Relaxed structures from a DFT study of an adlayer of CH3O on Ir(111)

They can include metastable forms and reference structures, such as a clean host or a free molecule. Learned potentials proposed many of the starting structures, and made any amorphous part.

A slab (CH3Ir96O), relaxed in rev-vdW-DF2 with the first 64 atoms held:
101
Lattice="10.9144 0 0 -5.4572 9.4522 0 0 0 27.5" pbc="T T F"
Ir 1.364 0.788 6
Ir 4.093 0.788 6
Ir 6.822 0.788 6
Ir 9.55 0.788 6
Ir 0 3.151 6
Ir 2.729 3.151 6
Ir 5.457 3.151 6
Ir 8.186 3.151 6
Ir -1.364 5.514 6
Ir 1.364 5.514 6
Ir 4.093 5.514 6
Ir 6.822 5.514 6
Ir -2.729 7.877 6
Ir 0 7.877 6
Ir 2.729 7.877 6
Ir 5.457 7.877 6
Ir 0 0 8.228
Ir 2.729 0 8.228
Ir 5.457 0 8.228
Ir 8.186 0 8.228
Ir -1.364 2.363 8.228
Ir 1.364 2.363 8.228
Ir 4.093 2.363 8.228
Ir 6.822 2.363 8.228
Ir -2.729 4.726 8.228
Ir 0 4.726 8.228
Ir 2.729 4.726 8.228
Ir 5.457 4.726 8.228
Ir -4.093 7.089 8.228
Ir -1.364 7.089 8.228
Ir 1.364 7.089 8.228
Ir 4.093 7.089 8.228
Ir 0 1.575 10.456
Ir 2.729 1.575 10.456
Ir 5.457 1.575 10.456
Ir 8.186 1.575 10.456
Ir -1.364 3.938 10.456
Ir 1.364 3.938 10.456
Ir 4.093 3.938 10.456
Ir 6.822 3.938 10.456
Ir -2.729 6.301 10.456
Ir 0 6.301 10.456
Ir 2.729 6.301 10.456
Ir 5.457 6.301 10.456
Ir -4.093 8.665 10.456
Ir -1.364 8.665 10.456
Ir 1.364 8.665 10.456
Ir 4.093 8.665 10.456
Ir 1.364 0.788 12.684
Ir 4.093 0.788 12.684
Ir 6.822 0.788 12.684
Ir 9.55 0.788 12.684
Ir 0 3.151 12.684
Ir 2.729 3.151 12.684
Ir 5.457 3.151 12.684
Ir 8.186 3.151 12.684
Ir -1.364 5.514 12.684
Ir 1.364 5.514 12.684
Ir 4.093 5.514 12.684
Ir 6.822 5.514 12.684
Ir -2.729 7.877 12.684
Ir 0 7.877 12.684
Ir 2.729 7.877 12.684
Ir 5.457 7.877 12.684
Ir -1.361 2.361 14.899
Ir 1.369 2.361 14.898
Ir 4.101 2.366 14.896
Ir 6.822 2.364 14.895
Ir -2.727 4.726 14.899
Ir 0.004 4.723 14.899
Ir 2.734 4.724 14.901
Ir 5.464 4.748 14.935
Ir -1.363 7.088 14.899
Ir 1.373 7.088 14.898
Ir 4.118 7.077 14.936
Ir 6.817 7.081 14.922
Ir -5.451 9.447 14.897
Ir -2.726 9.446 14.896
Ir 2.733 9.446 14.897
Ir 0.004 9.45 14.896
Ir 0.012 1.57 17.082
Ir 2.741 1.566 17.085
Ir 5.468 1.566 17.079
Ir 8.198 1.568 17.082
Ir -1.353 3.931 17.083
Ir 1.372 3.928 17.081
Ir 4.088 3.908 17.076
Ir 6.85 3.907 17.077
Ir -2.694 6.291 17.076
Ir 0.011 6.295 17.082
Ir 2.707 6.293 17.08
Ir -4.077 8.678 17.074
Ir -1.355 8.657 17.08
Ir 1.37 8.662 17.081
Ir 4.094 8.686 17.078
Ir 5.445 6.282 17.2
O 5.523 6.343 19.158
H 4.42 4.667 19.734
H 3.514 6.214 19.707
C 4.506 5.759 19.928
H 4.754 5.923 20.991

A slab (CH3Ir96O), relaxed in rev-vdW-DF2 with the first 64 atoms held:
101
Lattice="10.9144 0 0 -5.4572 9.4522 0 0 0 27.5" pbc="T T F"
Ir 1.364 0.788 6
Ir 4.093 0.788 6
Ir 6.822 0.788 6
Ir 9.55 0.788 6
Ir 0 3.151 6
Ir 2.729 3.151 6
Ir 5.457 3.151 6
Ir 8.186 3.151 6
Ir -1.364 5.514 6
Ir 1.364 5.514 6
Ir 4.093 5.514 6
Ir 6.822 5.514 6
Ir -2.729 7.877 6
Ir 0 7.877 6
Ir 2.729 7.877 6
Ir 5.457 7.877 6
Ir 0 0 8.228
Ir 2.729 0 8.228
Ir 5.457 0 8.228
Ir 8.186 0 8.228
Ir -1.364 2.363 8.228
Ir 1.364 2.363 8.228
Ir 4.093 2.363 8.228
Ir 6.822 2.363 8.228
Ir -2.729 4.726 8.228
Ir 0 4.726 8.228
Ir 2.729 4.726 8.228
Ir 5.457 4.726 8.228
Ir -4.093 7.089 8.228
Ir -1.364 7.089 8.228
Ir 1.364 7.089 8.228
Ir 4.093 7.089 8.228
Ir 0 1.575 10.456
Ir 2.729 1.575 10.456
Ir 5.457 1.575 10.456
Ir 8.186 1.575 10.456
Ir -1.364 3.938 10.456
Ir 1.364 3.938 10.456
Ir 4.093 3.938 10.456
Ir 6.822 3.938 10.456
Ir -2.729 6.301 10.456
Ir 0 6.301 10.456
Ir 2.729 6.301 10.456
Ir 5.457 6.301 10.456
Ir -4.093 8.665 10.456
Ir -1.364 8.665 10.456
Ir 1.364 8.665 10.456
Ir 4.093 8.665 10.456
Ir 1.364 0.788 12.684
Ir 4.093 0.788 12.684
Ir 6.822 0.788 12.684
Ir 9.55 0.788 12.684
Ir 0 3.151 12.684
Ir 2.729 3.151 12.684
Ir 5.457 3.151 12.684
Ir 8.186 3.151 12.684
Ir -1.364 5.514 12.684
Ir 1.364 5.514 12.684
Ir 4.093 5.514 12.684
Ir 6.822 5.514 12.684
Ir -2.729 7.877 12.684
Ir 0 7.877 12.684
Ir 2.729 7.877 12.684
Ir 5.457 7.877 12.684
Ir 2.734 0 14.896
Ir -1.361 2.36 14.901
Ir 1.368 2.361 14.89
Ir 4.096 2.359 14.896
Ir 6.825 2.362 14.898
Ir -2.724 4.723 14.898
Ir 0.004 4.725 14.901
Ir 5.462 4.723 14.9
Ir 2.735 4.752 14.945
Ir -4.088 7.086 14.9
Ir -1.362 7.086 14.898
Ir 1.37 7.087 14.894
Ir 4.096 7.087 14.892
Ir 0.03 9.435 14.945
Ir 2.733 9.448 14.894
Ir 5.438 9.433 14.945
Ir 0.017 1.579 17.084
Ir 2.735 1.572 17.079
Ir 5.462 1.583 17.085
Ir 8.196 1.604 17.079
Ir -1.349 3.93 17.088
Ir 1.37 3.921 17.084
Ir 4.113 3.916 17.085
Ir 6.833 3.929 17.088
Ir 2.742 6.244 17.108
Ir -2.715 6.296 17.088
Ir -0.02 6.278 17.079
Ir 5.501 6.276 17.079
Ir -4.064 8.658 17.085
Ir -1.368 8.657 17.085
Ir 1.329 8.685 17.113
Ir 4.149 8.681 17.108
O 2.734 7.873 18.568
C 2.72 7.883 20.008
H 1.813 7.364 20.349
H 2.718 8.928 20.347
H 3.621 7.362 20.364

A slab (CH3Ir96O), relaxed in rev-vdW-DF2 with the first 64 atoms held:
101
Lattice="10.9144 0 0 -5.4572 9.4522 0 0 0 27.5" pbc="T T F"
Ir 1.364 0.788 6
Ir 4.093 0.788 6
Ir 6.822 0.788 6
Ir 9.55 0.788 6
Ir 0 3.151 6
Ir 2.729 3.151 6
Ir 5.457 3.151 6
Ir 8.186 3.151 6
Ir -1.364 5.514 6
Ir 1.364 5.514 6
Ir 4.093 5.514 6
Ir 6.822 5.514 6
Ir -2.729 7.877 6
Ir 0 7.877 6
Ir 2.729 7.877 6
Ir 5.457 7.877 6
Ir 0 0 8.228
Ir 2.729 0 8.228
Ir 5.457 0 8.228
Ir 8.186 0 8.228
Ir -1.364 2.363 8.228
Ir 1.364 2.363 8.228
Ir 4.093 2.363 8.228
Ir 6.822 2.363 8.228
Ir -2.729 4.726 8.228
Ir 0 4.726 8.228
Ir 2.729 4.726 8.228
Ir 5.457 4.726 8.228
Ir -4.093 7.089 8.228
Ir -1.364 7.089 8.228
Ir 1.364 7.089 8.228
Ir 4.093 7.089 8.228
Ir 0 1.575 10.456
Ir 2.729 1.575 10.456
Ir 5.457 1.575 10.456
Ir 8.186 1.575 10.456
Ir -1.364 3.938 10.456
Ir 1.364 3.938 10.456
Ir 4.093 3.938 10.456
Ir 6.822 3.938 10.456
Ir -2.729 6.301 10.456
Ir 0 6.301 10.456
Ir 2.729 6.301 10.456
Ir 5.457 6.301 10.456
Ir -4.093 8.665 10.456
Ir -1.364 8.665 10.456
Ir 1.364 8.665 10.456
Ir 4.093 8.665 10.456
Ir 1.364 0.788 12.684
Ir 4.093 0.788 12.684
Ir 6.822 0.788 12.684
Ir 9.55 0.788 12.684
Ir 0 3.151 12.684
Ir 2.729 3.151 12.684
Ir 5.457 3.151 12.684
Ir 8.186 3.151 12.684
Ir -1.364 5.514 12.684
Ir 1.364 5.514 12.684
Ir 4.093 5.514 12.684
Ir 6.822 5.514 12.684
Ir -2.729 7.877 12.684
Ir 0 7.877 12.684
Ir 2.729 7.877 12.684
Ir 5.457 7.877 12.684
Ir 5.461 -0.001 14.89
Ir 1.368 2.347 14.894
Ir 9.553 2.347 14.89
Ir 4.093 2.362 14.892
Ir 6.828 2.359 14.896
Ir -2.724 4.722 14.898
Ir 0.005 4.723 14.898
Ir 2.731 4.722 14.901
Ir 5.462 4.725 14.899
Ir -4.087 7.085 14.9
Ir -1.357 7.09 14.906
Ir 1.367 7.092 14.901
Ir 4.095 7.084 14.902
Ir -2.698 9.433 14.948
Ir 2.707 9.429 14.945
Ir 5.461 9.442 14.907
Ir 0.008 1.566 17.082
Ir 2.733 1.579 17.084
Ir 5.464 1.633 17.058
Ir 8.205 1.574 17.081
Ir -1.354 3.916 17.081
Ir 1.379 3.914 17.081
Ir 4.099 3.939 17.083
Ir 6.842 3.938 17.085
Ir 0.014 6.222 17.051
Ir -2.726 6.282 17.082
Ir 2.749 6.282 17.083
Ir 5.47 6.295 17.088
Ir -4.082 8.647 17.088
Ir -1.347 8.675 17.147
Ir 1.371 8.677 17.145
Ir 4.108 8.65 17.089
O 0.014 8.416 18.776
H 5.457 0.898 19.608
C 0.007 9.288 19.916
H -0.897 9.069 20.504
H 0.911 9.08 20.507

A slab (CH3Ir96O), relaxed in rev-vdW-DF2 with the first 64 atoms held:
101
Lattice="10.9144 0 0 -5.4572 9.4522 0 0 0 27.5" pbc="T T F"
Ir 1.364 0.788 6
Ir 4.093 0.788 6
Ir 6.822 0.788 6
Ir 9.55 0.788 6
Ir 0 3.151 6
Ir 2.729 3.151 6
Ir 5.457 3.151 6
Ir 8.186 3.151 6
Ir -1.364 5.514 6
Ir 1.364 5.514 6
Ir 4.093 5.514 6
Ir 6.822 5.514 6
Ir -2.729 7.877 6
Ir 0 7.877 6
Ir 2.729 7.877 6
Ir 5.457 7.877 6
Ir 0 0 8.228
Ir 2.729 0 8.228
Ir 5.457 0 8.228
Ir 8.186 0 8.228
Ir -1.364 2.363 8.228
Ir 1.364 2.363 8.228
Ir 4.093 2.363 8.228
Ir 6.822 2.363 8.228
Ir -2.729 4.726 8.228
Ir 0 4.726 8.228
Ir 2.729 4.726 8.228
Ir 5.457 4.726 8.228
Ir -4.093 7.089 8.228
Ir -1.364 7.089 8.228
Ir 1.364 7.089 8.228
Ir 4.093 7.089 8.228
Ir 0 1.575 10.456
Ir 2.729 1.575 10.456
Ir 5.457 1.575 10.456
Ir 8.186 1.575 10.456
Ir -1.364 3.938 10.456
Ir 1.364 3.938 10.456
Ir 4.093 3.938 10.456
Ir 6.822 3.938 10.456
Ir -2.729 6.301 10.456
Ir 0 6.301 10.456
Ir 2.729 6.301 10.456
Ir 5.457 6.301 10.456
Ir -4.093 8.665 10.456
Ir -1.364 8.665 10.456
Ir 1.364 8.665 10.456
Ir 4.093 8.665 10.456
Ir 1.364 0.788 12.684
Ir 4.093 0.788 12.684
Ir 6.822 0.788 12.684
Ir 9.55 0.788 12.684
Ir 0 3.151 12.684
Ir 2.729 3.151 12.684
Ir 5.457 3.151 12.684
Ir 8.186 3.151 12.684
Ir -1.364 5.514 12.684
Ir 1.364 5.514 12.684
Ir 4.093 5.514 12.684
Ir 6.822 5.514 12.684
Ir -2.729 7.877 12.684
Ir 0 7.877 12.684
Ir 2.729 7.877 12.684
Ir 5.457 7.877 12.684
Ir 8.193 -0.001 14.897
Ir -1.359 2.356 14.898
Ir 1.369 2.359 14.9
Ir 4.095 2.355 14.896
Ir 6.825 2.36 14.896
Ir -2.727 4.725 14.899
Ir 0.004 4.724 14.898
Ir 2.733 4.724 14.898
Ir 5.464 4.726 14.896
Ir -4.088 7.097 14.922
Ir -1.363 7.087 14.899
Ir 1.368 7.087 14.899
Ir 4.101 7.087 14.897
Ir -5.434 9.436 14.936
Ir -2.744 9.435 14.935
Ir 0 9.451 14.895
Ir -0.003 1.598 17.08
Ir 2.753 1.595 17.076
Ir 5.471 1.571 17.079
Ir 8.19 1.571 17.081
Ir -1.353 3.932 17.082
Ir 1.377 3.937 17.081
Ir 4.108 3.933 17.085
Ir 6.833 3.934 17.08
Ir -2.703 6.276 17.076
Ir 0.013 6.295 17.083
Ir 2.74 6.293 17.082
Ir 5.454 6.281 17.074
Ir -1.323 8.655 17.077
Ir 1.377 8.657 17.082
Ir 4.075 8.653 17.078
Ir -4.082 8.684 17.2
O -4.094 8.584 19.157
H 0.475 0.938 19.708
H 2.267 0.922 19.739
C 1.362 0.303 19.931
H 1.34 0.005 20.992

A slab (CH3Ir96O), relaxed in rev-vdW-DF2 with the first 64 atoms held:
101
Lattice="10.9144 0 0 -5.4572 9.4522 0 0 0 27.5" pbc="T T F"
Ir 1.364 0.788 6
Ir 4.093 0.788 6
Ir 6.822 0.788 6
Ir 9.55 0.788 6
Ir 0 3.151 6
Ir 2.729 3.151 6
Ir 5.457 3.151 6
Ir 8.186 3.151 6
Ir -1.364 5.514 6
Ir 1.364 5.514 6
Ir 4.093 5.514 6
Ir 6.822 5.514 6
Ir -2.729 7.877 6
Ir 0 7.877 6
Ir 2.729 7.877 6
Ir 5.457 7.877 6
Ir 0 0 8.228
Ir 2.729 0 8.228
Ir 5.457 0 8.228
Ir 8.186 0 8.228
Ir -1.364 2.363 8.228
Ir 1.364 2.363 8.228
Ir 4.093 2.363 8.228
Ir 6.822 2.363 8.228
Ir -2.729 4.726 8.228
Ir 0 4.726 8.228
Ir 2.729 4.726 8.228
Ir 5.457 4.726 8.228
Ir -4.093 7.089 8.228
Ir -1.364 7.089 8.228
Ir 1.364 7.089 8.228
Ir 4.093 7.089 8.228
Ir 0 1.575 10.456
Ir 2.729 1.575 10.456
Ir 5.457 1.575 10.456
Ir 8.186 1.575 10.456
Ir -1.364 3.938 10.456
Ir 1.364 3.938 10.456
Ir 4.093 3.938 10.456
Ir 6.822 3.938 10.456
Ir -2.729 6.301 10.456
Ir 0 6.301 10.456
Ir 2.729 6.301 10.456
Ir 5.457 6.301 10.456
Ir -4.093 8.665 10.456
Ir -1.364 8.665 10.456
Ir 1.364 8.665 10.456
Ir 4.093 8.665 10.456
Ir 1.364 0.788 12.684
Ir 4.093 0.788 12.684
Ir 6.822 0.788 12.684
Ir 9.55 0.788 12.684
Ir 0 3.151 12.684
Ir 2.729 3.151 12.684
Ir 5.457 3.151 12.684
Ir 8.186 3.151 12.684
Ir -1.364 5.514 12.684
Ir 1.364 5.514 12.684
Ir 4.093 5.514 12.684
Ir 6.822 5.514 12.684
Ir -2.729 7.877 12.684
Ir 0 7.877 12.684
Ir 2.729 7.877 12.684
Ir 5.457 7.877 12.684
Ir 0.001 -0.001 14.893
Ir -1.362 2.361 14.9
Ir 1.369 2.363 14.899
Ir 4.099 2.361 14.897
Ir 6.826 2.36 14.888
Ir -2.724 4.733 14.911
Ir 0.002 4.722 14.902
Ir 2.735 4.723 14.901
Ir 5.464 4.732 14.915
Ir -4.09 7.09 14.888
Ir -1.383 7.068 14.941
Ir 1.368 7.08 14.909
Ir 4.12 7.072 14.943
Ir -2.722 9.449 14.896
Ir 0.004 9.438 14.89
Ir 2.731 9.439 14.893
Ir 0.005 1.578 17.082
Ir 2.75 1.577 17.083
Ir 5.467 1.555 17.08
Ir 8.2 1.553 17.079
Ir -1.343 3.919 17.086
Ir 1.377 3.932 17.088
Ir 4.096 3.919 17.082
Ir 6.836 3.86 17.054
Ir 0.015 6.288 17.09
Ir 2.738 6.285 17.089
Ir -4.086 8.724 17.052
Ir -1.348 8.665 17.079
Ir 1.373 8.655 17.082
Ir 4.099 8.668 17.082
Ir -2.729 6.309 17.15
Ir 5.483 6.306 17.151
O 6.83 6.401 18.81
H 6.847 4.389 19.458
C 6.83 5.427 19.858
H -3.186 5.588 20.473
H 5.917 5.566 20.456

A slab (C3H9Ir96O3), relaxed in rev-vdW-DF2 with the first 64 atoms held:
111
Lattice="10.9144 0 0 -5.4572 9.4522 0 0 0 27.5" pbc="T T F"
Ir 1.364 0.788 6
Ir 4.093 0.788 6
Ir 6.822 0.788 6
Ir 9.55 0.788 6
Ir 0 3.151 6
Ir 2.729 3.151 6
Ir 5.457 3.151 6
Ir 8.186 3.151 6
Ir -1.364 5.514 6
Ir 1.364 5.514 6
Ir 4.093 5.514 6
Ir 6.822 5.514 6
Ir -2.729 7.877 6
Ir 0 7.877 6
Ir 2.729 7.877 6
Ir 5.457 7.877 6
Ir 0 0 8.228
Ir 2.729 0 8.228
Ir 5.457 0 8.228
Ir 8.186 0 8.228
Ir -1.364 2.363 8.228
Ir 1.364 2.363 8.228
Ir 4.093 2.363 8.228
Ir 6.822 2.363 8.228
Ir -2.729 4.726 8.228
Ir 0 4.726 8.228
Ir 2.729 4.726 8.228
Ir 5.457 4.726 8.228
Ir -4.093 7.089 8.228
Ir -1.364 7.089 8.228
Ir 1.364 7.089 8.228
Ir 4.093 7.089 8.228
Ir 0 1.575 10.456
Ir 2.729 1.575 10.456
Ir 5.457 1.575 10.456
Ir 8.186 1.575 10.456
Ir -1.364 3.938 10.456
Ir 1.364 3.938 10.456
Ir 4.093 3.938 10.456
Ir 6.822 3.938 10.456
Ir -2.729 6.301 10.456
Ir 0 6.301 10.456
Ir 2.729 6.301 10.456
Ir 5.457 6.301 10.456
Ir -4.093 8.665 10.456
Ir -1.364 8.665 10.456
Ir 1.364 8.665 10.456
Ir 4.093 8.665 10.456
Ir 1.364 0.788 12.684
Ir 4.093 0.788 12.684
Ir 6.822 0.788 12.684
Ir 9.55 0.788 12.684
Ir 0 3.151 12.684
Ir 2.729 3.151 12.684
Ir 5.457 3.151 12.684
Ir 8.186 3.151 12.684
Ir -1.364 5.514 12.684
Ir 1.364 5.514 12.684
Ir 4.093 5.514 12.684
Ir 6.822 5.514 12.684
Ir -2.729 7.877 12.684
Ir 0 7.877 12.684
Ir 2.729 7.877 12.684
Ir 5.457 7.877 12.684
Ir 0.006 0.026 14.929
Ir 2.734 0.019 14.926
Ir 8.19 0.02 14.929
Ir 4.08 2.347 14.93
Ir 6.84 2.35 14.926
Ir 1.371 2.36 14.899
Ir 9.55 2.36 14.904
Ir -2.7 4.707 14.928
Ir 0.004 4.722 14.884
Ir 2.71 4.705 14.931
Ir 5.462 4.712 14.886
Ir -4.087 7.088 14.885
Ir -1.363 7.091 14.891
Ir 1.371 7.091 14.891
Ir 4.094 7.087 14.881
Ir 0.004 9.451 14.898
Ir 0.011 1.515 17.082
Ir 5.47 1.568 17.077
Ir -1.393 3.974 17.095
Ir 1.407 3.971 17.095
Ir 4.119 3.952 17.076
Ir 6.812 3.955 17.076
Ir -2.73 6.307 17.076
Ir 0.01 6.326 17.076
Ir 2.747 6.303 17.074
Ir 5.465 6.29 17.078
Ir -4.093 8.622 17.07
Ir -1.343 8.63 17.081
Ir 1.366 8.636 17.079
Ir 4.115 8.619 17.069
Ir 2.778 1.541 17.184
Ir 8.162 1.544 17.188
O 0.01 3.173 18.545
O 2.563 1.572 19.15
O 8.38 1.593 19.151
H -1.89 9.264 19.672
H 1.8 9.376 19.727
C 3.449 0.874 19.984
C 7.437 0.988 19.996
H 4.454 1.336 19.98
H 6.464 1.515 19.95
C 0.017 3.252 19.986
H -0.882 2.735 20.346
H 0.934 2.76 20.335
H 0.004 4.315 20.267
H 3.04 0.902 21.011
H 7.828 1.036 21.028

A slab (C3H9Ir96O3), relaxed in rev-vdW-DF2 with the first 64 atoms held:
111
Lattice="10.9144 0 0 -5.4572 9.4522 0 0 0 27.5" pbc="T T F"
Ir 1.364 0.788 6
Ir 4.093 0.788 6
Ir 6.822 0.788 6
Ir 9.55 0.788 6
Ir 0 3.151 6
Ir 2.729 3.151 6
Ir 5.457 3.151 6
Ir 8.186 3.151 6
Ir -1.364 5.514 6
Ir 1.364 5.514 6
Ir 4.093 5.514 6
Ir 6.822 5.514 6
Ir -2.729 7.877 6
Ir 0 7.877 6
Ir 2.729 7.877 6
Ir 5.457 7.877 6
Ir 0 0 8.228
Ir 2.729 0 8.228
Ir 5.457 0 8.228
Ir 8.186 0 8.228
Ir -1.364 2.363 8.228
Ir 1.364 2.363 8.228
Ir 4.093 2.363 8.228
Ir 6.822 2.363 8.228
Ir -2.729 4.726 8.228
Ir 0 4.726 8.228
Ir 2.729 4.726 8.228
Ir 5.457 4.726 8.228
Ir -4.093 7.089 8.228
Ir -1.364 7.089 8.228
Ir 1.364 7.089 8.228
Ir 4.093 7.089 8.228
Ir 0 1.575 10.456
Ir 2.729 1.575 10.456
Ir 5.457 1.575 10.456
Ir 8.186 1.575 10.456
Ir -1.364 3.938 10.456
Ir 1.364 3.938 10.456
Ir 4.093 3.938 10.456
Ir 6.822 3.938 10.456
Ir -2.729 6.301 10.456
Ir 0 6.301 10.456
Ir 2.729 6.301 10.456
Ir 5.457 6.301 10.456
Ir -4.093 8.665 10.456
Ir -1.364 8.665 10.456
Ir 1.364 8.665 10.456
Ir 4.093 8.665 10.456
Ir 1.364 0.788 12.684
Ir 4.093 0.788 12.684
Ir 6.822 0.788 12.684
Ir 9.55 0.788 12.684
Ir 0 3.151 12.684
Ir 2.729 3.151 12.684
Ir 5.457 3.151 12.684
Ir 8.186 3.151 12.684
Ir -1.364 5.514 12.684
Ir 1.364 5.514 12.684
Ir 4.093 5.514 12.684
Ir 6.822 5.514 12.684
Ir -2.729 7.877 12.684
Ir 0 7.877 12.684
Ir 2.729 7.877 12.684
Ir 5.457 7.877 12.684
Ir 0.006 0.028 14.937
Ir -1.357 2.361 14.884
Ir 1.369 2.36 14.883
Ir 4.101 2.389 14.939
Ir 6.826 2.359 14.891
Ir -2.696 4.709 14.937
Ir 0.002 4.728 14.903
Ir 2.707 4.709 14.932
Ir 5.461 4.725 14.881
Ir -1.339 7.078 14.924
Ir 4.093 7.088 14.876
Ir 6.803 7.07 14.933
Ir -2.72 9.445 14.883
Ir 0.005 9.444 14.892
Ir 2.731 9.448 14.888
Ir 1.372 7.061 14.968
Ir 0.018 1.522 17.106
Ir 2.765 1.539 17.076
Ir 5.478 1.559 17.085
Ir 8.168 1.553 17.082
Ir 1.396 3.928 17.081
Ir 4.121 3.883 17.101
Ir 6.844 3.912 17.076
Ir -1.403 3.95 17.1
Ir -2.732 6.306 17.082
Ir 2.732 6.327 17.091
Ir 5.508 6.321 17.092
Ir -4.07 8.655 17.081
Ir -1.369 8.681 17.078
Ir 1.384 8.688 17.078
Ir 4.096 8.687 17.074
Ir 0.003 6.341 17.193
O -0.001 3.138 18.572
O 4.09 5.524 18.587
O 0.035 6.198 19.177
H -0.912 7.975 19.74
H 0.876 8.024 19.75
C -0.002 7.37 19.949
C -0.014 3.128 20.01
C 4.002 5.558 20.017
H -0.922 2.603 20.342
H -0.016 4.173 20.348
H 3.051 5.096 20.32
H 4.035 6.608 20.345
H 0.884 2.596 20.358
H 4.853 4.999 20.434
H -0.001 7.076 21.015

A slab (C3H9Ir96O3), relaxed in rev-vdW-DF2 with the first 64 atoms held:
111
Lattice="10.9144 0 0 -5.4572 9.4522 0 0 0 27.5" pbc="T T F"
Ir 1.364 0.788 6
Ir 4.093 0.788 6
Ir 6.822 0.788 6
Ir 9.55 0.788 6
Ir 0 3.151 6
Ir 2.729 3.151 6
Ir 5.457 3.151 6
Ir 8.186 3.151 6
Ir -1.364 5.514 6
Ir 1.364 5.514 6
Ir 4.093 5.514 6
Ir 6.822 5.514 6
Ir -2.729 7.877 6
Ir 0 7.877 6
Ir 2.729 7.877 6
Ir 5.457 7.877 6
Ir 0 0 8.228
Ir 2.729 0 8.228
Ir 5.457 0 8.228
Ir 8.186 0 8.228
Ir -1.364 2.363 8.228
Ir 1.364 2.363 8.228
Ir 4.093 2.363 8.228
Ir 6.822 2.363 8.228
Ir -2.729 4.726 8.228
Ir 0 4.726 8.228
Ir 2.729 4.726 8.228
Ir 5.457 4.726 8.228
Ir -4.093 7.089 8.228
Ir -1.364 7.089 8.228
Ir 1.364 7.089 8.228
Ir 4.093 7.089 8.228
Ir 0 1.575 10.456
Ir 2.729 1.575 10.456
Ir 5.457 1.575 10.456
Ir 8.186 1.575 10.456
Ir -1.364 3.938 10.456
Ir 1.364 3.938 10.456
Ir 4.093 3.938 10.456
Ir 6.822 3.938 10.456
Ir -2.729 6.301 10.456
Ir 0 6.301 10.456
Ir 2.729 6.301 10.456
Ir 5.457 6.301 10.456
Ir -4.093 8.665 10.456
Ir -1.364 8.665 10.456
Ir 1.364 8.665 10.456
Ir 4.093 8.665 10.456
Ir 1.364 0.788 12.684
Ir 4.093 0.788 12.684
Ir 6.822 0.788 12.684
Ir 9.55 0.788 12.684
Ir 0 3.151 12.684
Ir 2.729 3.151 12.684
Ir 5.457 3.151 12.684
Ir 8.186 3.151 12.684
Ir -1.364 5.514 12.684
Ir 1.364 5.514 12.684
Ir 4.093 5.514 12.684
Ir 6.822 5.514 12.684
Ir -2.729 7.877 12.684
Ir 0 7.877 12.684
Ir 2.729 7.877 12.684
Ir 5.457 7.877 12.684
Ir 0.007 0.025 14.928
Ir -1.358 2.362 14.882
Ir 1.372 2.366 14.886
Ir 4.097 2.363 14.891
Ir 6.826 2.361 14.89
Ir -2.698 4.71 14.932
Ir 0.007 4.732 14.907
Ir 5.458 4.728 14.89
Ir -4.086 7.089 14.885
Ir -1.335 7.077 14.929
Ir 4.074 7.075 14.917
Ir -2.719 9.448 14.888
Ir 0.006 9.444 14.893
Ir 2.731 9.442 14.89
Ir 2.712 4.723 14.961
Ir 1.366 7.065 14.963
Ir 0.014 1.524 17.105
Ir 2.77 1.554 17.073
Ir 5.472 1.576 17.081
Ir 8.166 1.556 17.076
Ir -1.407 3.942 17.093
Ir 1.411 3.925 17.085
Ir 4.137 3.914 17.079
Ir 6.821 3.932 17.08
Ir -2.747 6.305 17.075
Ir 5.502 6.299 17.064
Ir -4.077 8.649 17.074
Ir -1.368 8.686 17.078
Ir 1.379 8.699 17.071
Ir 4.107 8.678 17.065
Ir -0.01 6.336 17.186
Ir 2.783 6.305 17.185
O -0.046 3.12 18.573
O 2.931 6.424 19.15
O -0.049 6.193 19.152
H 3.91 4.633 19.599
H -0.901 8.01 19.725
H 0.898 7.953 19.751
H 2.142 4.65 19.9
C 3.057 5.271 19.937
C -0.023 7.36 19.936
C -0.188 3.074 20.004
H -1.11 2.523 20.242
H 0.686 2.553 20.422
H -0.246 4.11 20.367
H 3.244 5.592 20.977
H -0.045 7.055 20.998
